Relaxed structures: Pm-3m HfIr3(100) on Pm-3m Ti3InN(100)

5 cells of HfIr3(100) on 4 of Ti3InN(100), with [02-1] along [010]; the film is strained by −4.8% and −4.8% in the plane and +4.0% along its normal. The learned potential PET-MAD placed the film on the substrate, for up to three pairs of terminations. DFT then relaxed up to 6 Å on each side of the interface, with the rest of the substrate held and the rest of the film rigid, and the same atoms of each slab alone.

The interface (15 Hf, 12 In, 45 Ir, 12 N and 36 Ti atoms), relaxed in r2SCAN+rVV10:
120
Lattice="8.3571 0 0 0 8.3571 0 0 0 38.4" pbc="T T F"
In 4.177 4.176 7.665
In 8.356 4.176 7.665
In 4.177 8.355 7.665
In 8.356 8.355 7.665
Ti 2.088 2.089 7.854
Ti 6.267 2.089 7.854
Ti 2.088 6.268 7.854
Ti 6.267 6.268 7.854
Ti 2.091 0.002 9.787
Ti 6.269 0.002 9.787
Ti 4.174 2.088 9.783
Ti 8.352 2.088 9.783
Ti 2.091 4.18 9.787
Ti 6.269 4.18 9.787
Ti 4.174 6.267 9.783
Ti 8.352 6.267 9.783
N 2.086 2.091 9.906
N 6.265 2.091 9.906
N 2.086 6.269 9.906
N 6.265 6.269 9.906
In 0.001 0.003 11.932
In 4.18 0.003 11.932
Ti 2.092 2.092 11.943
Ti 6.271 2.092 11.943
In 0.001 4.181 11.932
In 4.18 4.181 11.932
Ti 2.092 6.27 11.943
Ti 6.271 6.27 11.943
Ti 2.164 0.013 14.025
Ti 0.008 2.023 14.021
N 6.27 2.094 14.006
Ti 4.174 2.162 14.02
Ti 2.021 4.176 14.025
Ti 6.341 4.189 14.02
Ti 4.19 6.201 14.024
N 2.092 6.273 14.001
Ti 8.352 6.343 14.025
Ti 6.201 8.355 14.02
N 2.091 2.094 14.067
N 6.271 6.272 14.067
In 4.19 0.011 16.122
In 8.354 0.013 16.122
Ti 6.27 2.094 16.077
In 4.189 4.176 16.122
In 8.354 4.176 16.122
Ti 2.092 6.273 16.056
Ti 2.094 2.094 16.186
Ti 6.273 6.273 16.186
N 6.275 2.096 17.979
N 2.093 6.275 17.974
N 2.095 2.097 18.234
N 6.272 6.275 18.234
Ti 1.617 4.216 18.506
Ti 4.153 5.799 18.504
Ti 0.035 6.754 18.508
Ti 2.572 8.335 18.505
Ti 5.801 0.038 18.555
Ti 8.329 1.625 18.553
Ti 4.215 2.569 18.556
Ti 6.745 4.155 18.555
Ir 2.096 2.096 20.407
Ir 6.274 6.274 20.409
Ir 2.981 4.597 20.496
Ir 0.418 5.389 20.496
Ir 3.774 7.158 20.495
Ir 1.212 7.953 20.496
Ir 7.152 0.453 20.56
Ir 4.631 1.219 20.561
Ir 7.917 2.973 20.56
Ir 5.397 3.739 20.561
Ir 2.918 0.445 22.585
Hf 0.436 1.257 22.642
Ir 6.274 2.096 22.592
Hf 3.756 2.935 22.642
Ir 1.274 3.747 22.584
Hf 7.114 4.615 22.642
Ir 4.624 5.452 22.585
Hf 2.096 6.275 22.595
Ir 7.925 7.097 22.585
Hf 5.435 7.934 22.642
Ir 7.109 0.423 24.679
Ir 4.602 1.262 24.679
Ir 2.096 2.096 24.691
Ir 7.948 2.931 24.679
Ir 5.44 3.769 24.679
Ir 2.932 4.605 24.664
Ir 0.427 5.438 24.663
Ir 6.275 6.274 24.691
Ir 3.765 7.111 24.664
Ir 1.26 7.944 24.664
Ir 2.932 0.425 26.747
Hf 0.424 1.261 26.72
Ir 6.275 2.096 26.747
Hf 3.767 2.932 26.72
Ir 1.26 3.768 26.747
Hf 7.11 4.604 26.72
Ir 4.603 5.439 26.747
Hf 2.096 6.275 26.72
Ir 7.946 7.11 26.747
Hf 5.438 7.946 26.72
Ir 7.113 0.424 28.773
Ir 4.608 1.26 28.775
Ir 2.098 2.095 28.773
Ir 7.95 2.931 28.775
Ir 5.441 3.766 28.773
Ir 2.936 4.602 28.775
Ir 0.427 5.438 28.773
Ir 6.279 6.274 28.775
Ir 3.77 7.109 28.773
Ir 1.265 7.945 28.775
Ir 2.933 0.422 30.76
Hf 0.426 1.259 30.823
Ir 6.276 2.094 30.76
Hf 3.769 2.931 30.823
Ir 1.262 3.765 30.76
Hf 7.112 4.602 30.823
Ir 4.605 5.436 30.76
Hf 2.098 6.273 30.823
Ir 7.948 7.108 30.76
Hf 5.441 7.945 30.823

The strained slab of Pm-3m HfIr3(100) alone (15 Hf and 45 Ir atoms), relaxed in r2SCAN+rVV10:
60
Lattice="8.3571 0 0 0 8.3571 0 0 0 24" pbc="T T F"
Ir 7.114 0.427 6.868
Ir 4.606 1.263 6.869
Ir 2.1 2.098 6.868
Ir 7.949 2.934 6.868
Ir 5.442 3.77 6.868
Ir 2.935 4.605 6.869
Ir 0.428 5.441 6.868
Ir 6.278 6.277 6.869
Ir 3.771 7.112 6.868
Ir 1.264 7.948 6.869
Ir 2.935 0.427 8.864
Hf 0.428 1.262 8.855
Ir 6.278 2.098 8.864
Hf 3.771 2.934 8.855
Ir 1.264 3.769 8.864
Hf 7.114 4.605 8.855
Ir 4.606 5.441 8.864
Hf 2.099 6.277 8.855
Ir 7.949 7.112 8.864
Hf 5.442 7.948 8.855
Ir 7.114 0.427 10.926
Ir 4.607 1.262 10.926
Ir 2.099 2.098 10.926
Ir 7.949 2.934 10.926
Ir 5.442 3.77 10.926
Ir 2.935 4.605 10.926
Ir 0.428 5.441 10.926
Ir 6.278 6.277 10.926
Ir 3.771 7.112 10.926
Ir 1.264 7.948 10.926
Ir 2.935 0.427 13
Hf 0.427 1.263 12.973
Ir 6.278 2.098 13
Hf 3.77 2.934 12.973
Ir 1.264 3.77 13
Hf 7.113 4.606 12.973
Ir 4.607 5.441 13
Hf 2.099 6.277 12.973
Ir 7.949 7.112 13
Hf 5.442 7.948 12.973
Ir 7.116 0.426 15.026
Ir 4.611 1.262 15.028
Ir 2.102 2.097 15.026
Ir 7.954 2.933 15.028
Ir 5.444 3.768 15.026
Ir 2.939 4.604 15.028
Ir 0.43 5.44 15.026
Ir 6.282 6.276 15.028
Ir 3.773 7.111 15.026
Ir 1.268 7.947 15.028
Ir 2.937 0.424 17.013
Ir 6.279 2.095 17.013
Ir 1.265 3.767 17.013
Ir 4.608 5.438 17.013
Ir 7.951 7.11 17.013
Hf 0.429 1.261 17.076
Hf 3.772 2.933 17.076
Hf 7.115 4.604 17.076
Hf 2.101 6.275 17.076
Hf 5.444 7.947 17.076

The interface (15 Hf, 12 In, 45 Ir, 12 N and 36 Ti atoms), relaxed in r2SCAN+rVV10:
120
Lattice="8.3571 0 0 0 8.3571 0 0 0 38.4" pbc="T T F"
In 4.177 4.176 7.576
In 8.356 4.176 7.576
In 4.177 8.355 7.576
In 8.356 8.355 7.576
Ti 2.088 2.089 7.764
Ti 6.267 2.089 7.764
Ti 2.088 6.268 7.764
Ti 6.267 6.268 7.764
Ti 2.091 0.002 9.697
Ti 6.269 0.002 9.697
Ti 4.174 2.088 9.693
Ti 8.352 2.088 9.693
Ti 2.091 4.18 9.697
Ti 6.269 4.18 9.697
Ti 4.174 6.267 9.693
Ti 8.352 6.267 9.693
N 2.086 2.091 9.817
N 6.265 2.091 9.817
N 2.086 6.269 9.817
N 6.265 6.269 9.817
In 0.001 0.003 11.843
In 4.18 0.003 11.843
In 0.001 4.181 11.843
In 4.18 4.181 11.843
Ti 2.092 2.092 11.854
Ti 6.271 2.092 11.854
Ti 2.092 6.27 11.854
Ti 6.271 6.27 11.854
Ti 2.177 0.01 13.927
Ti 0.006 2.009 13.927
N 6.268 2.093 13.918
Ti 4.174 2.178 13.927
Ti 2.008 4.179 13.927
Ti 6.349 4.196 13.925
Ti 4.194 6.193 13.925
N 2.091 6.273 13.918
Ti 8.346 6.351 13.926
Ti 6.192 8.347 13.925
N 2.09 2.095 13.971
N 6.27 6.272 14.005
In 0.009 0.012 16.015
In 4.175 0.011 16.015
Ti 6.27 2.095 15.975
In 0.01 4.177 16.015
In 4.175 4.177 16.015
Ti 2.092 6.273 15.974
Ti 2.093 2.094 16.093
Ti 6.271 6.273 16.155
N 6.271 2.096 17.921
N 2.092 6.275 17.921
N 2.093 2.097 18.2
N 6.271 6.275 18.265
Ti 5.701 0.02 18.396
Ti 8.298 1.701 18.363
Ti 4.244 2.492 18.364
Ti 1.697 4.248 18.364
Ti 6.841 4.173 18.396
Ti 4.168 5.705 18.396
Ti 0.017 6.846 18.397
Ti 2.488 8.303 18.364
Ir 6.27 6.275 20.351
Ir 4.604 1.254 20.615
Hf 2.092 2.097 20.573
Ir 7.938 2.94 20.616
Ir 2.935 4.609 20.615
Ir 1.249 7.943 20.616
Hf 7.143 0.428 20.793
Hf 5.398 3.766 20.793
Hf 0.423 5.403 20.793
Hf 3.761 7.148 20.793
Ir 6.271 2.098 22.744
Ir 2.092 6.276 22.744
Ir 2.922 0.444 22.755
Ir 0.439 1.268 22.754
Ir 3.746 2.927 22.754
Ir 1.263 3.751 22.755
Ir 7.101 4.623 22.762
Ir 4.618 5.446 22.761
Ir 7.924 7.106 22.762
Ir 5.441 7.929 22.762
Hf 7.109 0.431 24.808
Ir 4.601 1.26 24.825
Hf 2.092 2.098 24.818
Ir 7.941 2.935 24.825
Hf 5.433 3.764 24.808
Ir 2.93 4.606 24.825
Hf 0.426 5.438 24.808
Ir 6.271 6.276 24.837
Hf 3.759 7.114 24.808
Ir 1.255 7.946 24.825
Ir 2.929 0.426 26.88
Ir 0.42 1.262 26.879
Ir 6.272 2.098 26.88
Ir 3.763 2.933 26.879
Ir 1.258 3.769 26.88
Ir 7.106 4.605 26.879
Ir 4.6 5.441 26.88
Ir 2.092 6.276 26.879
Ir 7.943 7.112 26.88
Ir 5.434 7.948 26.879
Hf 7.105 0.426 28.89
Ir 4.598 1.262 28.922
Hf 2.091 2.097 28.89
Ir 7.941 2.933 28.922
Hf 5.433 3.769 28.89
Ir 2.927 4.605 28.922
Hf 0.419 5.44 28.89
Ir 6.27 6.276 28.922
Hf 3.762 7.111 28.89
Ir 1.256 7.947 28.922
Ir 2.929 0.424 30.907
Ir 0.42 1.258 30.908
Ir 6.272 2.095 30.907
Ir 3.763 2.93 30.908
Ir 1.258 3.766 30.907
Ir 7.105 4.601 30.908
Ir 4.6 5.438 30.907
Ir 2.091 6.273 30.908
Ir 7.943 7.109 30.907
Ir 5.434 7.944 30.908

The strained slab of Pm-3m HfIr3(100) alone (15 Hf and 45 Ir atoms), relaxed in r2SCAN+rVV10:
60
Lattice="8.3571 0 0 0 8.3571 0 0 0 24" pbc="T T F"
Hf 7.109 0.431 6.814
Hf 2.095 2.102 6.814
Hf 5.437 3.773 6.814
Hf 0.423 5.445 6.814
Hf 3.766 7.116 6.814
Ir 4.602 1.266 6.917
Ir 7.944 2.938 6.917
Ir 2.93 4.609 6.917
Ir 6.273 6.28 6.917
Ir 1.259 7.952 6.917
Ir 2.931 0.431 8.932
Ir 0.423 1.266 8.932
Ir 6.274 2.102 8.932
Ir 3.766 2.938 8.932
Ir 1.259 3.774 8.932
Ir 7.109 4.609 8.932
Ir 4.602 5.445 8.932
Ir 2.094 6.28 8.932
Ir 7.945 7.117 8.932
Ir 5.437 7.952 8.932
Hf 7.109 0.431 10.971
Ir 4.602 1.266 10.99
Hf 2.094 2.102 10.972
Ir 7.945 2.938 10.99
Hf 5.437 3.773 10.972
Ir 2.93 4.609 10.99
Hf 0.423 5.445 10.972
Ir 6.273 6.281 10.99
Hf 3.766 7.116 10.971
Ir 1.259 7.952 10.99
Ir 2.931 0.431 13.048
Ir 0.422 1.267 13.048
Ir 6.274 2.102 13.048
Ir 3.765 2.938 13.048
Ir 1.26 3.774 13.048
Ir 7.108 4.61 13.048
Ir 4.603 5.445 13.048
Ir 2.094 6.281 13.048
Ir 7.945 7.117 13.048
Ir 5.437 7.952 13.048
Hf 7.107 0.43 15.058
Ir 4.601 1.266 15.09
Hf 2.093 2.102 15.058
Ir 7.943 2.938 15.09
Hf 5.436 3.773 15.058
Ir 2.929 4.609 15.09
Hf 0.421 5.445 15.058
Ir 6.272 6.28 15.09
Hf 3.764 7.116 15.058
Ir 1.258 7.952 15.09
Ir 2.931 0.428 17.075
Ir 0.422 1.263 17.076
Ir 6.274 2.099 17.075
Ir 3.765 2.934 17.076
Ir 1.26 3.771 17.075
Ir 7.108 4.606 17.076
Ir 4.603 5.442 17.075
Ir 2.093 6.277 17.076
Ir 7.945 7.114 17.075
Ir 5.436 7.949 17.076

The interface (15 Hf, 12 In, 45 Ir, 12 N and 36 Ti atoms), relaxed in r2SCAN+rVV10:
120
Lattice="8.3571 0 0 0 8.3571 0 0 0 36" pbc="T T F"
N 2.089 2.086 6.52
N 6.268 2.086 6.52
N 2.089 6.265 6.52
N 6.268 6.265 6.52
Ti 4.175 2.089 6.773
Ti 8.354 2.089 6.773
Ti 2.086 4.175 6.774
Ti 6.264 4.175 6.774
Ti 4.175 6.267 6.773
Ti 8.354 6.267 6.773
Ti 2.086 8.354 6.774
Ti 6.264 8.354 6.774
Ti 2.086 2.091 8.748
Ti 6.265 2.091 8.748
Ti 2.086 6.269 8.748
Ti 6.265 6.269 8.748
In 4.176 0.002 8.762
In 8.354 0.002 8.762
In 4.176 4.18 8.762
In 8.354 4.18 8.762
Ti 2.089 0.003 10.829
Ti 6.267 0.003 10.829
Ti 4.171 2.086 10.828
Ti 8.35 2.086 10.828
Ti 2.089 4.182 10.829
Ti 6.267 4.182 10.829
Ti 4.171 6.265 10.828
Ti 8.35 6.265 10.828
N 2.084 2.092 10.854
N 6.262 2.092 10.854
N 2.084 6.27 10.854
N 6.262 6.27 10.854
In 8.352 0.004 12.922
Ti 2.087 2.059 12.928
Ti 6.265 2.116 12.929
In 0.001 4.171 12.922
In 4.172 4.179 12.924
Ti 6.292 6.24 12.923
Ti 2.061 6.291 12.924
In 4.18 8.353 12.924
Ti 2.069 4.187 14.921
Ti 6.28 8.343 14.921
Ti 2.08 0 15.016
Ti 4.176 2.09 15.034
Ti 6.279 4.174 15.016
Ti 4.176 6.262 15.02
N 2.081 2.066 15.077
N 6.27 2.108 15.077
Ti 8.355 2.083 15.057
N 6.263 6.227 15.079
N 2.089 6.304 15.079
Ti 8.355 6.268 15.062
In 3.823 4.226 17.044
In 4.526 8.304 17.041
In 0.402 4.191 17.102
In 7.947 8.339 17.104
Ti 2.12 1.634 17.276
Ti 6.23 2.54 17.277
Ti 6.311 5.794 17.325
Ti 2.039 6.738 17.326
Ir 4.176 2.087 18.836
Ir 8.354 6.265 19.093
Ir 0.887 0.409 19.341
Ir 6.697 1.226 19.336
Ir 1.653 2.947 19.335
Ir 7.465 3.764 19.341
Ir 5.019 4.594 19.349
Ir 2.526 5.391 19.346
Ir 5.826 7.139 19.346
Ir 3.333 7.937 19.349
Ir 2.49 1.251 21.338
Ir 5.861 2.922 21.337
Ir 4.176 6.265 21.341
Ir 7.526 7.913 21.35
Hf 4.999 0.452 21.387
Hf 8.354 2.086 21.368
Hf 3.352 3.722 21.387
Ir 0.826 4.617 21.35
Hf 6.686 5.438 21.371
Hf 1.666 7.092 21.371
Ir 0.836 0.416 23.425
Ir 6.683 1.248 23.421
Ir 4.176 2.087 23.431
Ir 1.668 2.925 23.421
Ir 7.516 3.757 23.426
Ir 5.013 4.595 23.424
Ir 2.509 5.425 23.425
Ir 8.354 6.265 23.435
Ir 5.843 7.105 23.424
Ir 3.339 7.935 23.424
Hf 5.011 0.415 25.47
Ir 2.505 1.251 25.496
Hf 8.354 2.087 25.47
Ir 5.847 2.922 25.496
Hf 3.34 3.758 25.47
Ir 0.833 4.594 25.496
Hf 6.682 5.43 25.47
Ir 4.176 6.265 25.496
Hf 1.668 7.101 25.47
Ir 7.519 7.936 25.496
Ir 0.837 0.414 27.524
Ir 6.685 1.25 27.522
Ir 4.18 2.086 27.524
Ir 1.671 2.921 27.522
Ir 7.523 3.757 27.524
Ir 5.014 4.593 27.522
Ir 2.509 5.428 27.524
Ir -0.001 6.264 27.522
Ir 5.852 7.1 27.524
Ir 3.342 7.936 27.522
Ir 2.506 1.248 29.51
Ir 5.849 2.92 29.51
Ir 0.835 4.591 29.51
Ir 4.177 6.263 29.51
Ir 7.52 7.934 29.51
Hf 5.013 0.414 29.572
Hf 8.356 2.085 29.572
Hf 3.342 3.757 29.572
Hf 6.684 5.428 29.572
Hf 1.67 7.1 29.572
